Relaxed crystal structures

MgAlO(PO4) (P21/c), relaxed in r2SCAN+rVV10:
{"group": "P2_1/c", "cell": {"a": 7.094, "b": 10.306, "c": 5.431, "beta": 98.46}, "sites": [["Mg", "4e", 0.0161, 0.142, 0.1147], ["Al", "4e", 0.3606, 0.1744, 0.5589], ["P", "4e", 0.2187, 0.5988, 0.9339], ["O", "4e", 0.0846, 0.685, 0.061], ["O", "4e", 0.1106, 0.5452, 0.689], ["O", "4e", 0.2689, 0.2187, 0.2564], ["O", "4e", 0.287, 0.0141, 0.6103], ["O", "4e", 0.3905, 0.6783, 0.8809]]}

Mg6SiO8 (Fm-3m), relaxed in r2SCAN+rVV10:
{"group": "Fm-3m", "cell": {"a": 8.289}, "sites": [["Mg", "24d", 0, 0.25, 0.25], ["Si", "4a", 0, 0, 0], ["O", "8c", 0.25, 0.25, 0.25], ["O", "24e", 0.2192, 0, 0]]}

MgB2O4 (C2/c), relaxed in r2SCAN+rVV10:
{"group": "C2/c", "cell": {"a": 9.245, "b": 5.574, "c": 4.436, "beta": 108.23}, "sites": [["Mg", "4e", 0, 0.1667, 0.25], ["B", "8f", 0.1875, 0.3921, 0.8781], ["O", "8f", 0.1389, 0.4122, 0.5367], ["O", "8f", 0.1427, 0.1503, 0.977]]}

MgB2O4 (Pbcn), relaxed in r2SCAN+rVV10:
{"group": "Pbcn", "cell": {"a": 11.039, "b": 4.3, "c": 5.635}, "sites": [["Mg", "4c", 0, 0.3686, 0.25], ["B", "8d", 0.1912, 0.8267, 0.0955], ["O", "8d", 0.082, 0.7092, 0.0584], ["O", "8d", 0.2034, 0.1496, 0.1185]]}

MgB2O4 (C2/c), relaxed in r2SCANh:
{"group": "C2/c", "cell": {"a": 9.252, "b": 5.58, "c": 4.429, "beta": 108.11}, "sites": [["Mg", "4e", 0, 0.1691, 0.25], ["B", "8f", 0.1881, 0.3919, 0.8792], ["O", "8f", 0.1394, 0.4131, 0.5381], ["O", "8f", 0.1431, 0.1509, 0.9775]]}
